Relaxed structures from a DFT study of interstitial H in amorphous In-Ga-Sn oxide (In:Ga:Sn = 4:1:1)

They can include metastable forms and reference structures, such as a clean host or a free molecule. Learned potentials proposed many of the starting structures, and made any amorphous part.

A periodic cell (Ga10HIn40O95Sn10, charge +1), relaxed in r2SCAN:
156
Lattice="12.6708 0 0 0 12.6708 0 0 0 12.6708" pbc="T T T"
O 10.549 10.408 0.023
O 2.947 1.59 0.205
O 7.939 6.031 0.169
In 9.925 7.154 0.156
In 1.819 10.478 0.175
O 7.747 1.326 0.344
Ga 3.509 3.356 0.336
In 0.072 4.154 0.278
In 0.62 7.552 0.282
O 5.242 6.229 0.446
In 9.553 2.508 0.531
O 7.539 10.727 0.672
O 4.957 12.462 0.738
Sn 6.487 4.55 0.752
In 5.344 10.383 1.031
Ga 1.291 1.276 1.056
O 5.093 3.116 1.255
O 2.06 3.967 1.271
O 1.284 12.142 1.295
O 11.152 3.583 1.446
O 2.799 7.121 1.422
O 10.324 0.866 1.532
O 8.169 3.731 1.542
O 0.188 5.909 1.58
O 6.5 8.238 1.565
O 0.524 9.262 1.606
In 8.51 12.445 1.583
O 3.357 10.017 1.685
O 9.932 8.087 1.987
In 11.188 10.075 2.057
In 5.348 1.08 2.274
Sn 2.067 5.572 2.542
In 5.125 6.925 2.502
In 7.863 9.531 2.583
O 0.802 1.618 2.817
O 9.376 10.952 2.807
O 6.412 5.152 2.871
In 2.233 8.753 2.936
O 7.215 0.571 2.994
O 6.084 10.65 2.955
In 11.539 4.791 3.063
Ga 8.146 4.571 3.171
In 11.263 1.102 3.342
O 3.932 5.264 3.253
In 1.551 12.19 3.416
O 3.757 0.056 3.454
O 12.076 11.8 3.53
O 9.595 5.532 3.639
O 0.886 4.605 3.858
O 4.335 8.294 3.887
Ga 4.978 3.958 4.042
O 1.863 7.013 4.031
Sn 10.069 7.568 4.043
O 11.162 9.249 4.033
O 5.604 2.223 4.094
O 11.824 6.601 4.11
O 8.113 8.202 4.14
In 4.501 10.662 4.184
Ga 7.623 1.586 4.432
O 11.572 2.968 4.398
O 2.221 10.354 4.397
O 8.223 3.348 4.507
O 9.525 0.976 4.594
In 1.177 2.748 4.702
O 3.293 3.103 4.983
In 10.979 10.908 5.202
O 1.648 0.709 5.26
In 3.933 1.062 5.328
Sn 0.575 6.186 5.417
In 9.983 3.664 5.644
O 5.477 4.651 5.722
In 4.667 7.699 5.835
O 5.943 9.463 5.873
O 4.5 11.774 5.97
O 9.772 7.582 6.068
O 11.551 0.108 6.227
O 7.539 1.165 6.249
In 7.849 8.532 6.176
O 1.54 4.665 6.407
O 11.606 5.057 6.416
In 1.524 9.888 6.397
O 9.262 11.224 6.506
Sn 9.539 0.592 6.582
O 12.171 10.036 6.648
In 3.613 4.391 6.709
O 0.929 7.698 6.652
Ga 0.573 0.404 6.812
O 8.66 4.842 6.838
O 6.509 6.974 6.829
Ga 6.872 5.132 6.87
O 3.411 9.119 6.919
O 4.412 1.669 7.313
O 10.271 2.365 7.251
O 3.776 6.469 7.295
O 1.033 2.1 7.43
Sn 4.99 10.414 7.392
In 10.144 6.153 7.508
O 1.52 11.746 7.659
In 6.302 0.874 7.874
In 0.16 3.998 7.923
O 8.546 9.042 8.059
O 6.626 11.491 8.079
In 2.17 7.505 8.329
In 11.802 9.22 8.472
Sn 8.695 11.007 8.549
O 9.028 0.349 8.595
O 6.142 4.897 8.572
In 2.834 1.874 8.709
O 3.5 3.956 8.753
O 5.601 8.916 8.833
In 5.254 6.78 8.909
O 11.17 7.319 8.895
O 1.262 9.333 8.9
O 1.016 5.794 8.98
O 3.927 11.115 8.97
O 11.15 4.311 9.155
In 10.244 2.287 9.317
O 6.939 2.081 9.397
O 10.53 10.549 9.399
O 8.873 6.349 9.51
Sn 1.971 11.171 9.625
H 9.725 6.821 9.684
In 7.75 8.254 9.781
O 1.189 3.189 9.891
O 1.922 0.529 10.033
In 5.436 3.487 9.971
O 11.652 0.937 10.084
O 3.403 6.727 10.065
Sn 2.344 4.876 10.236
O 7.718 10.324 10.293
O 4.203 1.847 10.362
In 11.907 6.012 10.384
In 5.466 10.439 10.369
Ga 0.559 1.619 10.664
O 6.404 6.967 10.678
O 5.88 12.396 10.868
In 7.664 0.926 11.01
In 8.574 4.841 11.044
O 9.243 2.764 11.062
O 0.542 11.089 11.093
In 11.211 11.691 11.073
O 3.264 11.25 11.418
O 9.19 12.201 11.386
O 6.734 3.966 11.53
O 3.801 4.339 11.491
O 0.959 5.504 11.629
Sn 4.134 0.374 11.682
O 11.654 7.681 11.737
O 10.476 5.294 11.847
O 8.476 8.429 11.873
O 2.05 8.592 11.85
O 5.276 9.056 11.998
Ga 8.75 10.392 11.976
In 3.771 7.493 12.083
O 0.261 2.087 12.422
Ga 6.779 7.536 12.492

A periodic cell (Ga10HIn40O95Sn10, charge +1), relaxed in HSE06:
156
Lattice="12.6708 0 0 0 12.6708 0 0 0 12.6708" pbc="T T T"
In 9.896 7.146 0.122
O 2.975 1.576 0.226
O 7.899 6.043 0.179
In 1.807 10.472 0.173
O 7.785 1.352 0.286
Ga 3.539 3.34 0.347
In 0.192 4.124 0.333
In 0.58 7.558 0.302
In 9.553 2.572 0.49
O 5.239 6.238 0.454
O 7.509 10.748 0.655
Sn 6.484 4.564 0.757
O 4.967 12.474 0.757
In 5.32 10.394 1.026
Ga 1.321 1.234 1.054
O 5.116 3.121 1.267
O 2.125 3.982 1.315
O 1.284 12.115 1.322
O 11.154 3.7 1.361
O 10.302 0.958 1.544
O 8.164 3.748 1.528
O 2.877 7.127 1.48
In 8.516 12.488 1.523
O 0.262 5.918 1.594
O 6.475 8.269 1.574
O 0.513 9.26 1.613
O 3.345 10.016 1.673
O 10.03 8.039 1.955
In 11.149 10.026 2.026
In 5.343 1.065 2.31
In 5.114 6.934 2.507
Sn 2.102 5.592 2.577
In 7.803 9.61 2.598
O 9.363 10.969 2.7
O 0.809 1.617 2.797
O 6.413 5.153 2.881
In 2.238 8.759 2.93
O 7.242 0.607 2.963
In 11.538 4.813 3.047
O 6.034 10.69 2.956
Ga 8.151 4.572 3.162
In 11.243 1.099 3.346
O 3.946 5.279 3.321
In 1.533 12.187 3.439
O 3.74 0.06 3.481
O 9.594 5.558 3.589
O 12.073 11.838 3.588
O 0.888 4.615 3.86
O 4.339 8.297 3.91
O 1.844 7.031 4.03
Sn 10.063 7.58 4.007
O 11.101 9.287 4.02
O 5.595 2.212 4.104
Ga 4.997 3.954 4.069
O 11.81 6.599 4.131
O 8.133 8.264 4.104
In 4.474 10.662 4.203
Ga 7.657 1.576 4.43
O 11.563 2.981 4.36
O 2.21 10.349 4.398
O 8.264 3.336 4.484
O 9.546 0.967 4.628
In 1.193 2.741 4.632
O 3.281 3.094 5.01
In 11.018 10.908 5.244
O 1.628 0.728 5.263
In 3.918 1.06 5.348
Sn 0.574 6.192 5.415
In 9.996 3.642 5.657
O 5.483 4.588 5.772
In 4.669 7.714 5.854
O 5.944 9.466 5.888
O 9.742 7.575 6.022
O 4.484 11.761 5.978
In 7.835 8.518 6.148
O 7.547 1.144 6.241
O 11.551 0.083 6.314
O 1.549 4.704 6.413
O 11.607 5.046 6.422
In 1.534 9.874 6.405
O 9.275 11.221 6.504
Sn 9.541 0.577 6.607
O 12.185 9.97 6.649
In 3.602 4.409 6.714
O 0.963 7.681 6.653
Ga 0.585 0.416 6.832
O 8.668 4.847 6.818
O 6.506 6.961 6.778
Ga 6.877 5.131 6.891
O 3.416 9.127 6.917
O 4.402 1.617 7.332
O 10.231 2.355 7.27
O 3.794 6.481 7.319
Sn 4.986 10.411 7.4
O 1.044 2.101 7.46
In 10.144 6.178 7.455
O 1.509 11.72 7.655
In 6.305 0.861 7.852
In 0.197 4.01 7.917
O 8.516 9.038 8.033
O 6.611 11.485 8.079
In 2.169 7.489 8.34
In 11.824 9.198 8.49
Sn 8.694 10.985 8.528
O 9.01 0.313 8.599
O 6.165 4.913 8.607
In 2.842 1.88 8.727
O 3.518 3.958 8.754
O 5.603 8.902 8.829
In 5.246 6.775 8.941
O 11.179 7.291 8.873
O 1.272 9.316 8.919
O 1.038 5.788 8.997
O 3.922 11.07 8.992
O 11.226 4.267 9.169
In 10.28 2.32 9.333
O 6.9 2.049 9.393
O 8.847 6.355 9.438
O 10.533 10.527 9.373
H 9.707 6.782 9.641
Sn 1.97 11.171 9.623
In 7.758 8.254 9.769
O 1.233 3.175 9.898
O 1.898 0.521 9.995
In 5.426 3.467 9.968
O 11.638 0.952 10.13
O 3.404 6.721 10.096
Sn 2.348 4.868 10.248
O 7.73 10.312 10.273
O 4.2 1.827 10.382
In 11.888 5.982 10.387
In 5.486 10.425 10.36
Ga 0.567 1.619 10.662
O 6.422 6.984 10.68
O 5.887 12.367 10.894
In 7.679 0.907 10.975
O 9.214 2.804 11.021
In 8.479 4.88 10.988
In 11.2 11.669 11.043
O 0.536 11.082 11.078
O 3.232 11.28 11.43
O 9.191 12.186 11.383
O 6.69 3.993 11.528
O 3.786 4.315 11.496
O 0.935 5.462 11.622
Sn 4.157 0.361 11.697
O 10.348 5.362 11.738
O 11.656 7.646 11.736
O 8.458 8.434 11.873
O 2.035 8.566 11.906
O 5.252 9.067 11.995
Ga 8.737 10.389 11.979
In 3.763 7.5 12.112
O 0.318 2.079 12.431
Ga 6.766 7.551 12.505
O 10.547 10.397 12.665

A periodic cell (Ga10HIn40O95Sn10, charge +1), relaxed in r2SCAN:
156
Lattice="12.6708 0 0 0 12.6708 0 0 0 12.6708" pbc="T T T"
O 7.744 1.383 0.233
O 2.931 1.532 0.213
In 1.817 10.441 0.184
Ga 3.501 3.291 0.335
In 0.205 4.081 0.323
H 8.68 5.838 0.334
In 0.76 7.466 0.272
In 9.533 2.576 0.442
O 5.232 6.217 0.483
O 7.78 6.12 0.588
O 7.482 10.758 0.648
O 4.956 12.441 0.745
Sn 6.441 4.495 0.753
In 5.304 10.361 1.048
Ga 1.287 1.198 1.07
O 5.089 3.053 1.237
O 11.097 3.746 1.27
O 2.111 3.932 1.332
O 1.232 12.076 1.327
O 2.774 7.093 1.427
O 10.309 0.955 1.497
O 8.149 3.723 1.515
In 8.502 12.511 1.472
O 0.235 5.882 1.584
O 6.414 8.322 1.587
O 0.504 9.215 1.592
O 3.332 10.007 1.714
O 9.987 8.14 1.973
In 11.213 10.085 2.114
In 5.313 1.022 2.315
In 5.159 6.902 2.54
Sn 2.079 5.559 2.598
In 7.836 9.616 2.582
O 9.385 11.009 2.666
O 0.771 1.598 2.813
O 7.241 0.619 2.922
O 6.37 5.07 2.918
In 11.507 4.823 2.994
In 2.216 8.733 2.955
O 6.06 10.73 2.967
Ga 8.134 4.548 3.153
In 11.219 1.089 3.329
O 3.931 5.27 3.316
In 1.529 12.173 3.45
O 3.712 0.038 3.47
O 12.053 11.792 3.548
O 9.569 5.544 3.59
O 0.838 4.599 3.856
O 4.316 8.281 3.889
Sn 10.035 7.573 4.01
O 5.582 2.178 4.118
Ga 4.989 3.934 4.07
O 11.795 6.608 4.1
O 1.838 7.004 4.063
O 8.08 8.226 4.075
O 11.09 9.28 4.079
In 4.487 10.633 4.211
O 11.521 2.984 4.337
Ga 7.642 1.554 4.414
O 8.275 3.294 4.449
O 2.203 10.338 4.412
O 9.52 0.888 4.597
In 1.146 2.746 4.691
O 3.261 3.089 4.984
O 1.612 0.714 5.278
In 3.899 1.056 5.342
In 10.99 10.927 5.263
Sn 0.516 6.185 5.44
In 9.991 3.706 5.638
O 5.458 4.576 5.769
In 4.622 7.676 5.843
O 5.914 9.457 5.848
O 9.713 7.573 6.015
O 4.491 11.773 5.982
In 7.798 8.493 6.132
O 7.535 1.166 6.245
O 11.543 0.117 6.281
O 1.5 4.646 6.395
In 1.535 9.881 6.423
O 11.558 5.084 6.472
O 9.25 11.254 6.506
Sn 9.527 0.613 6.599
In 3.577 4.378 6.722
O 8.628 4.839 6.745
O 0.948 7.696 6.652
O 12.191 10.049 6.678
O 6.462 6.948 6.783
Ga 0.57 0.404 6.851
Ga 6.855 5.113 6.886
O 3.415 9.115 6.919
O 4.375 1.653 7.327
O 10.253 2.383 7.255
O 3.767 6.448 7.321
Sn 4.988 10.397 7.394
O 1.005 2.099 7.478
In 10.033 6.229 7.544
O 1.538 11.748 7.681
In 6.266 0.87 7.848
In 0.138 4.016 7.945
O 8.517 9.037 7.997
O 6.623 11.489 8.068
In 2.156 7.464 8.348
In 11.845 9.194 8.49
Sn 8.682 10.975 8.501
O 9.021 0.332 8.643
O 6.125 4.88 8.593
In 2.815 1.863 8.741
O 3.49 3.934 8.771
O 11.295 7.29 8.793
O 5.605 8.891 8.813
In 5.292 6.782 8.934
O 1.304 9.324 8.903
O 1.026 5.756 8.985
O 3.953 11.102 8.99
O 8.701 6.271 9.18
In 10.298 2.233 9.319
O 11.187 4.234 9.276
O 6.907 2.082 9.374
O 10.513 10.507 9.377
Sn 1.998 11.145 9.644
In 7.931 8.128 9.756
O 1.215 3.136 9.94
In 5.411 3.481 9.993
O 1.936 0.493 10.062
O 11.662 0.871 10.111
O 3.424 6.687 10.08
Sn 2.322 4.852 10.249
O 7.757 10.281 10.25
In 5.523 10.388 10.346
O 4.211 1.825 10.392
In 11.758 6.017 10.378
In 8.498 4.867 10.643
Ga 0.565 1.569 10.691
O 6.472 6.951 10.724
In 7.689 0.896 10.924
O 5.911 12.349 10.87
O 9.237 2.843 10.981
In 11.208 11.597 11.048
O 0.54 11.051 11.107
O 3.261 11.226 11.438
O 6.752 4.085 11.499
O 3.779 4.318 11.519
O 9.235 12.197 11.498
O 0.891 5.456 11.614
O 11.936 7.76 11.573
Sn 4.158 0.332 11.68
O 10.049 5.758 11.772
O 2.133 8.585 11.849
O 8.389 8.445 11.887
Ga 8.665 10.415 11.948
O 5.287 9.043 11.991
In 3.816 7.451 12.076
O 0.258 2.026 12.452
Ga 6.747 7.601 12.52
In 10.204 7.769 12.642
O 10.494 10.13 12.6

A periodic cell (Ga10HIn40O95Sn10, charge +1), relaxed in HSE06:
156
Lattice="12.6708 0 0 0 12.6708 0 0 0 12.6708" pbc="T T T"
O 7.778 1.38 0.203
O 2.946 1.527 0.218
In 1.805 10.445 0.18
Ga 3.507 3.286 0.338
In 0.224 4.076 0.334
H 8.659 5.859 0.319
In 0.748 7.468 0.291
In 9.531 2.599 0.436
O 5.226 6.232 0.484
O 7.763 6.132 0.582
O 7.468 10.773 0.644
Sn 6.433 4.51 0.745
O 4.959 12.457 0.759
In 5.29 10.376 1.044
Ga 1.301 1.185 1.063
O 5.101 3.063 1.225
O 11.105 3.77 1.252
O 2.123 3.94 1.335
O 1.244 12.071 1.34
O 2.775 7.09 1.432
O 10.282 0.996 1.523
O 8.137 3.739 1.494
In 8.499 12.529 1.464
O 0.252 5.877 1.589
O 6.405 8.335 1.591
O 0.502 9.22 1.597
O 3.328 9.994 1.694
O 10.074 8.106 1.963
In 11.197 10.052 2.114
In 5.309 1.019 2.338
In 5.159 6.902 2.54
Sn 2.082 5.563 2.599
In 7.795 9.659 2.597
O 9.377 11 2.605
O 0.777 1.591 2.802
O 7.244 0.633 2.92
O 6.371 5.077 2.918
In 2.225 8.733 2.943
In 11.503 4.829 2.989
O 6.022 10.74 2.969
Ga 8.136 4.549 3.139
In 11.21 1.089 3.336
O 3.93 5.269 3.316
O 3.704 0.046 3.49
O 9.565 5.565 3.54
In 1.519 12.174 3.457
O 12.048 11.809 3.576
O 0.841 4.601 3.856
O 4.322 8.263 3.901
O 1.814 7.011 4.037
Sn 10.033 7.575 3.998
O 5.567 2.185 4.114
Ga 4.985 3.941 4.084
O 11.778 6.591 4.128
O 8.104 8.273 4.062
O 11.049 9.298 4.085
In 4.469 10.639 4.226
O 11.518 2.986 4.326
Ga 7.673 1.55 4.417
O 8.31 3.288 4.427
O 2.202 10.336 4.402
O 9.535 0.881 4.622
In 1.159 2.739 4.639
O 3.25 3.088 5.014
O 1.599 0.728 5.276
In 11.015 10.925 5.29
In 3.891 1.059 5.355
Sn 0.521 6.188 5.433
In 9.999 3.689 5.656
O 5.448 4.559 5.791
In 4.631 7.697 5.859
O 5.919 9.463 5.86
O 9.682 7.541 5.995
O 4.487 11.769 5.984
In 7.793 8.482 6.12
O 7.545 1.155 6.243
O 11.544 0.097 6.336
O 1.508 4.684 6.401
In 1.543 9.874 6.419
O 11.557 5.07 6.482
O 9.263 11.247 6.51
Sn 9.53 0.597 6.618
O 0.98 7.683 6.642
In 3.567 4.405 6.73
O 8.625 4.829 6.742
O 6.462 6.942 6.749
O 12.203 9.998 6.668
Ga 0.579 0.418 6.862
Ga 6.852 5.117 6.896
O 3.42 9.136 6.897
O 4.376 1.608 7.342
O 10.223 2.369 7.272
O 3.778 6.472 7.338
Sn 4.983 10.402 7.397
O 1.013 2.105 7.499
In 10.033 6.226 7.53
O 1.521 11.729 7.673
In 6.277 0.864 7.838
In 0.164 4.03 7.942
O 8.49 9.031 7.988
O 6.614 11.488 8.072
In 2.152 7.456 8.353
In 11.863 9.18 8.492
Sn 8.679 10.958 8.492
O 9.013 0.302 8.64
O 6.119 4.893 8.605
In 2.827 1.875 8.752
O 3.499 3.936 8.769
O 11.303 7.277 8.784
O 5.586 8.887 8.8
O 1.311 9.315 8.91
O 1.048 5.753 8.993
In 5.282 6.786 8.957
O 3.945 11.073 9.002
O 8.711 6.265 9.175
In 10.317 2.252 9.33
O 11.234 4.22 9.284
O 6.891 2.049 9.388
O 10.518 10.488 9.351
Sn 1.995 11.152 9.636
In 7.951 8.119 9.756
O 1.243 3.133 9.945
O 1.917 0.495 10.022
In 5.417 3.471 9.995
O 11.65 0.885 10.137
O 3.423 6.686 10.104
O 7.765 10.263 10.24
Sn 2.327 4.849 10.259
In 5.537 10.371 10.332
O 4.221 1.81 10.402
In 11.753 6.011 10.38
In 8.495 4.874 10.643
Ga 0.569 1.574 10.684
O 6.474 6.99 10.718
In 7.687 0.86 10.915
O 5.909 12.317 10.896
O 9.249 2.874 10.972
In 11.199 11.581 11.018
O 0.532 11.055 11.086
O 3.227 11.259 11.442
O 6.743 4.118 11.49
O 3.774 4.298 11.514
O 9.235 12.178 11.473
O 0.879 5.432 11.608
O 11.936 7.73 11.589
Sn 4.169 0.326 11.691
O 10.026 5.78 11.754
O 8.386 8.447 11.89
O 2.117 8.583 11.878
O 5.27 9.06 11.993
Ga 8.66 10.412 11.954
In 3.805 7.474 12.089
O 0.289 2.029 12.45
Ga 6.739 7.617 12.524
In 10.198 7.772 12.63
O 10.489 10.123 12.581

A periodic cell (Ga10HIn40O95Sn10, charge -1), relaxed in r2SCAN:
156
Lattice="12.6708 0 0 0 12.6708 0 0 0 12.6708" pbc="T T T"
O 7.98 6.028 0.126
O 10.578 10.517 0.091
O 2.887 1.61 0.151
In 12.53 4.2 0.203
In 0.602 7.56 0.235
In 1.796 10.535 0.188
Ga 3.442 3.376 0.329
In 9.937 7.066 0.293
O 7.732 1.269 0.426
O 5.269 6.316 0.362
In 9.54 2.447 0.601
Sn 6.465 4.564 0.688
O 7.57 10.753 0.726
O 4.927 12.519 0.751
In 5.36 10.455 1.006
Ga 1.248 1.37 1.078
O 5.071 3.107 1.179
O 1.914 3.924 1.2
O 2.676 7.127 1.337
O 1.258 12.21 1.29
O 8.149 3.719 1.524
O 10.292 0.807 1.612
O 11.155 3.446 1.584
O 0.081 5.912 1.574
O 6.534 8.243 1.565
O 0.506 9.273 1.597
O 3.366 10.049 1.739
In 8.48 12.424 1.737
O 9.93 8.1 2.062
In 11.183 10.089 2.099
In 5.342 1.162 2.263
Sn 1.977 5.545 2.454
In 5.122 6.926 2.46
O 6.434 5.231 2.713
In 7.849 9.486 2.652
O 0.795 1.646 2.868
O 3.89 5.168 2.909
In 2.193 8.729 2.915
O 9.354 10.912 2.938
O 6.079 10.637 2.951
O 7.154 0.588 3.084
Ga 8.122 4.606 3.13
In 11.549 4.756 3.112
O 3.743 0.118 3.431
In 11.284 1.171 3.378
In 1.521 12.239 3.407
O 12.046 11.82 3.529
O 9.598 5.544 3.576
O 0.907 4.577 3.864
O 4.314 8.254 3.862
Ga 4.841 4.036 4.001
O 1.858 6.966 3.977
O 5.609 2.36 4.064
Sn 10.086 7.553 4.109
O 11.205 9.225 4.072
In 4.41 10.615 4.068
O 11.828 6.561 4.165
O 8.117 8.145 4.205
O 2.166 10.37 4.345
Ga 7.571 1.689 4.463
O 11.59 2.997 4.5
O 9.496 1.106 4.598
O 8.14 3.466 4.556
In 1.204 2.809 4.885
O 3.363 3.133 5.061
In 10.956 10.916 5.191
O 1.655 0.719 5.276
In 3.918 1.017 5.338
O 5.352 5.295 5.309
Sn 0.61 6.169 5.444
In 9.975 3.706 5.689
In 4.723 7.56 5.812
O 5.988 9.299 5.926
O 4.531 11.684 5.853
O 9.782 7.501 6.127
O 11.536 0.15 6.185
O 7.505 1.148 6.242
In 7.847 8.373 6.278
O 1.618 4.662 6.414
In 1.548 9.9 6.378
O 11.622 5.077 6.499
O 9.264 11.239 6.501
Sn 9.51 0.605 6.57
Ga 6.823 4.991 6.65
O 0.998 7.711 6.616
O 12.2 10.087 6.62
Ga 0.55 0.414 6.817
In 3.808 4.409 6.787
O 8.642 4.861 6.831
O 3.419 9.111 6.809
O 6.586 6.811 7.104
O 10.214 2.372 7.272
Sn 4.975 10.397 7.344
O 4.276 1.375 7.361
O 1.003 2.141 7.386
O 3.843 6.483 7.396
O 5.776 3.738 7.458
In 10.102 6.124 7.68
O 1.497 11.773 7.671
In 6.273 0.964 7.881
In 0.195 4.052 7.973
O 8.589 9.027 8.091
O 6.616 11.516 8.093
In 2.206 7.516 8.327
In 11.857 9.283 8.452
O 9.061 0.331 8.583
Sn 8.671 10.999 8.555
In 2.81 1.912 8.742
O 3.433 3.97 8.814
O 11.335 7.375 8.802
O 5.47 8.984 8.773
O 1.317 9.364 8.869
O 1.033 5.822 8.983
In 5.353 6.919 8.99
O 3.939 11.163 8.952
O 11.162 4.27 9.21
In 10.226 2.246 9.33
O 7.011 2.06 9.447
H 5.924 5.249 9.397
O 10.531 10.538 9.409
O 9.083 6.176 9.621
Sn 2.01 11.196 9.627
In 5.484 3.53 9.803
O 1.169 3.208 9.925
In 8.316 8.11 9.922
O 11.676 0.922 10.046
O 1.927 0.563 10.061
O 3.405 6.797 10.106
O 4.276 1.879 10.346
Sn 2.319 4.937 10.284
O 7.799 10.235 10.316
In 5.587 10.404 10.302
In 11.757 6.081 10.37
Ga 0.548 1.637 10.691
O 6.582 7.259 10.661
O 5.896 12.35 10.923
In 7.639 0.921 11.084
O 9.297 2.702 11.135
In 8.671 4.771 11.076
O 0.538 11.098 11.064
In 11.218 11.709 11.062
O 3.232 11.294 11.435
O 9.194 12.213 11.354
O 6.763 3.941 11.497
O 3.749 4.405 11.543
O 0.867 5.575 11.616
Sn 4.133 0.398 11.659
O 11.557 7.692 11.785
O 2.014 8.675 11.844
O 10.608 5.163 12.026
O 8.605 8.475 12.032
O 5.245 9.141 12.018
Ga 8.785 10.438 12.031
In 3.748 7.583 12.079
O 0.16 2.097 12.431
Ga 6.823 7.59 12.487

A periodic cell (Ga10HIn40O95Sn10, charge -1), relaxed in HSE06:
156
Lattice="12.6708 0 0 0 12.6708 0 0 0 12.6708" pbc="T T T"
O 7.985 6.032 0.112
O 10.574 10.516 0.078
O 2.9 1.608 0.17
In 12.564 4.213 0.209
In 0.6 7.571 0.246
In 1.786 10.546 0.192
Ga 3.449 3.376 0.331
In 9.948 7.067 0.267
O 7.775 1.273 0.374
O 5.273 6.321 0.371
In 9.545 2.472 0.577
Sn 6.466 4.569 0.677
O 7.543 10.764 0.701
O 4.94 12.546 0.767
In 5.343 10.479 1.002
Ga 1.257 1.36 1.079
O 5.081 3.117 1.173
O 1.936 3.946 1.208
O 2.697 7.133 1.347
O 1.258 12.206 1.311
O 11.147 3.509 1.541
O 8.146 3.729 1.489
O 10.277 0.86 1.631
O 0.109 5.922 1.573
O 6.539 8.246 1.565
O 0.499 9.277 1.605
In 8.483 12.44 1.687
O 3.358 10.069 1.755
O 9.998 8.06 2.045
In 11.149 10.039 2.084
In 5.332 1.173 2.291
Sn 1.992 5.559 2.456
In 5.137 6.918 2.465
O 6.451 5.232 2.7
In 7.805 9.524 2.663
O 9.334 10.908 2.844
O 0.798 1.646 2.867
O 3.894 5.175 2.94
In 2.198 8.732 2.905
O 6.04 10.642 2.95
O 7.17 0.611 3.046
Ga 8.137 4.593 3.106
In 11.545 4.77 3.101
In 11.271 1.157 3.391
In 1.505 12.243 3.422
O 3.734 0.129 3.458
O 9.596 5.561 3.536
O 12.046 11.842 3.582
O 0.904 4.587 3.853
O 4.325 8.232 3.871
Ga 4.838 4.03 4.023
O 1.833 6.979 3.957
O 5.614 2.362 4.064
Sn 10.075 7.551 4.097
O 11.141 9.249 4.075
In 4.38 10.632 4.066
O 11.812 6.553 4.189
O 8.132 8.19 4.194
O 2.159 10.37 4.347
Ga 7.613 1.656 4.455
O 11.581 2.996 4.477
O 8.22 3.417 4.496
O 9.517 1.039 4.626
In 1.215 2.813 4.836
O 3.366 3.127 5.085
In 10.996 10.914 5.238
O 1.644 0.745 5.284
O 5.36 5.275 5.331
In 3.901 1.009 5.364
Sn 0.612 6.167 5.434
In 9.989 3.691 5.7
In 4.722 7.572 5.825
O 5.99 9.29 5.948
O 4.522 11.67 5.859
O 9.748 7.466 6.108
O 7.515 1.136 6.239
O 11.54 0.121 6.273
In 7.842 8.361 6.272
O 1.616 4.666 6.398
In 1.558 9.888 6.385
O 11.619 5.062 6.504
O 9.281 11.226 6.51
Sn 9.514 0.583 6.595
O 1.032 7.687 6.61
O 12.216 10.019 6.626
Ga 6.815 5.002 6.681
Ga 0.565 0.429 6.843
In 3.809 4.42 6.8
O 8.636 4.851 6.8
O 3.423 9.116 6.806
O 6.577 6.817 7.11
O 10.181 2.36 7.283
O 4.287 1.36 7.374
O 1.014 2.141 7.426
O 3.844 6.492 7.4
Sn 4.971 10.391 7.351
O 5.768 3.76 7.498
In 10.095 6.114 7.669
O 1.492 11.75 7.663
In 6.284 0.938 7.869
In 0.218 4.063 7.967
O 8.571 9.016 8.087
O 6.61 11.504 8.085
In 2.206 7.509 8.332
In 11.873 9.261 8.472
Sn 8.674 10.978 8.548
O 9.045 0.302 8.587
In 2.822 1.917 8.752
O 3.426 3.967 8.815
O 11.326 7.357 8.801
O 5.456 8.982 8.776
O 1.322 9.353 8.884
O 1.052 5.819 8.985
In 5.34 6.924 9.004
O 3.93 11.135 8.966
O 11.188 4.273 9.198
In 10.258 2.273 9.334
H 5.897 5.263 9.422
O 10.54 10.524 9.388
O 6.973 2.021 9.453
O 9.023 6.168 9.575
Sn 2.006 11.204 9.625
In 5.485 3.516 9.804
O 1.172 3.221 9.937
In 8.293 8.102 9.912
O 1.895 0.568 10.017
O 11.659 0.938 10.087
O 3.396 6.801 10.122
Sn 2.324 4.935 10.289
O 7.8 10.225 10.301
In 5.594 10.391 10.302
O 4.265 1.875 10.368
In 11.777 6.078 10.366
Ga 0.549 1.649 10.688
O 6.554 7.31 10.677
O 5.889 12.328 10.941
O 0.532 11.101 11.049
In 11.212 11.691 11.041
In 7.649 0.885 11.055
O 9.3 2.731 11.109
In 8.669 4.788 11.063
O 9.195 12.188 11.336
O 3.194 11.344 11.447
O 6.759 3.978 11.479
O 3.739 4.397 11.543
O 0.868 5.571 11.608
Sn 4.149 0.402 11.678
O 11.581 7.684 11.779
O 2.017 8.683 11.884
O 10.599 5.192 11.986
O 8.613 8.467 12.015
O 5.202 9.179 12.027
Ga 8.778 10.427 12.028
In 3.752 7.598 12.086
O 0.195 2.114 12.434
Ga 6.838 7.581 12.501
